Relaxed crystal structures

RbK2OCl (P4/mbm), relaxed in r2SCAN+rVV10:
{"group": "P4/mbm", "cell": {"a": 7.01, "c": 5.515}, "sites": [["Rb", "2a", 0, 0, 0], ["K", "4h", 0.178, 0.678, 0.5], ["O", "2b", 0, 0, 0.5], ["Cl", "2d", 0, 0.5, 0]]}

Rb3OCl (Pnma), relaxed in r2SCAN+rVV10:
{"group": "Pnma", "cell": {"a": 7.712, "b": 10.69, "c": 7.358}, "sites": [["O", "4b", 0, 0, 0.5], ["Cl", "4c", 0.062, 0.25, 0.9808], ["Rb", "4c", 0.478, 0.25, 0.0797], ["Rb", "8d", 0.2993, 0.0422, 0.6985]]}

RbNaCdO2 (C2/c), relaxed in r2SCAN+rVV10:
{"group": "C2/c", "cell": {"a": 7.377, "b": 9.998, "c": 6.054, "beta": 127.78}, "sites": [["Rb", "4e", 0, 0.1378, 0.25], ["Na", "4e", 0, 0.7753, 0.25], ["Cd", "4e", 0, 0.4933, 0.25], ["O", "8f", 0.181, 0.3778, 0.1319]]}

RbNaCdO2 (I-4m2), relaxed in r2SCAN+rVV10:
{"group": "I-4m2", "cell": {"a": 3.905, "c": 11.862}, "sites": [["Rb", "2a", 0, 0, 0], ["Na", "2c", 0, 0.5, 0.25], ["Cd", "2d", 0, 0.5, 0.75], ["O", "4e", 0, 0, 0.3414]]}
